Relaxed structures from a DFT study of the gas-phase ligand exchange Ir(acac)(cod) + SiH2Cl2 → Ir(cod)Cl + SiH2ClOC(CH3)(CHC(CH3)(O)); acac: acetylacetonate, cod: 1,5-cyclooctadiene

They can include metastable forms and fragments. Learned potentials proposed many of the starting structures.

The products' complex (13 C, 2 Cl, 21 H, 1 Ir, 2 O and 1 Si atoms, singlet), relaxed in ωB97X-D3(BJ):
40
pbc="F F F"
Ir 1.082 -0.751 -0.003
C -5.581 -0.365 -2.116
H -6.21 0.039 -1.312
H -5.902 0.04 -3.087
H -5.7 -1.459 -2.161
C -4.13 -0.056 -1.909
O -3.347 -0.376 -2.867
C -3.665 0.571 -0.739
H -4.359 0.81 0.065
C -2.344 0.98 -0.649
C -1.805 1.78 0.487
H -2.578 2.023 1.226
H -1.003 1.184 0.95
H -1.349 2.701 0.094
O -1.466 0.73 -1.582
C 3.132 -0.378 -0.296
H 3.421 -0.688 -1.308
C 2.408 0.845 -0.19
H 2.204 1.374 -1.13
C 2.395 1.739 1.037
H 3.346 2.297 1.125
H 1.608 2.495 0.882
C 2.092 0.95 2.322
H 1.576 1.6 3.045
H 3.022 0.633 2.818
C 1.224 -0.271 2.027
H 0.218 -0.252 2.463
C 1.761 -1.568 1.778
H 1.118 -2.416 2.038
C 3.241 -1.897 1.719
H 3.331 -2.914 1.305
H 3.669 -1.936 2.738
C 4.018 -0.918 0.824
H 4.89 -1.427 0.387
H 4.424 -0.081 1.414
Cl 0.75 -0.716 -2.418
Si -1.517 -0.539 -2.74
H -1.65 -1.97 -2.471
H -1.302 -0.041 -4.106
Cl -1.022 -1.771 0.341
